Relaxed structures: Ca3Mg2Cu2P4

In Ca3Mg2Cu2P4, every Cu atom was replaced by Li or Au. Each began in the structure of Ca3Mg2Cu2P4, and the atoms and the lattice relaxed within its symmetry.

Ca3Mg2Cu2P4 (P-3m1), relaxed in LDA (SIESTA):
{"group": "P-3m1", "cell": {"a": 4.057, "c": 14.433}, "sites": [["Ca", "1a", 0, 0, 0], ["Ca", "2c", 0, 0, 0.2599], ["Cu", "2d", "1/3", "2/3", 0.869], ["Mg", "2d", "1/3", "2/3", 0.436], ["P", "2d", "1/3", "2/3", 0.1298], ["P", "2d", "1/3", "2/3", 0.6218]]}

Ca3Mg2Li2P4 (P-3m1), relaxed in PBEsol (VASP):
{"group": "P-3m1", "cell": {"a": 4.22, "c": 14.136}, "sites": [["Ca", "1a", 0, 0, 0], ["Ca", "2c", 0, 0, 0.2587], ["Li", "2d", "1/3", "2/3", 0.8734], ["Mg", "2d", "1/3", "2/3", 0.4339], ["P", "2d", "1/3", "2/3", 0.1282], ["P", "2d", "1/3", "2/3", 0.6215]]}

Ca3Mg2Au2P4 (P-3m1), relaxed in PBEsol (VASP):
{"group": "P-3m1", "cell": {"a": 4.227, "c": 14.714}, "sites": [["Au", "2d", "1/3", "2/3", 0.8669], ["Ca", "1a", 0, 0, 0], ["Ca", "2c", 0, 0, 0.2658], ["Mg", "2d", "1/3", "2/3", 0.4365], ["P", "2d", "1/3", "2/3", 0.1339], ["P", "2d", "1/3", "2/3", 0.6167]]}

Ca3Mg2Au2P4 (P-3m1), relaxed in LDA (SIESTA):
{"group": "P-3m1", "cell": {"a": 4.214, "c": 14.465}, "sites": [["Au", "2d", "1/3", "2/3", 0.8674], ["Ca", "1a", 0, 0, 0], ["Ca", "2c", 0, 0, 0.265], ["Mg", "2d", "1/3", "2/3", 0.4357], ["P", "2d", "1/3", "2/3", 0.1335], ["P", "2d", "1/3", "2/3", 0.6187]]}
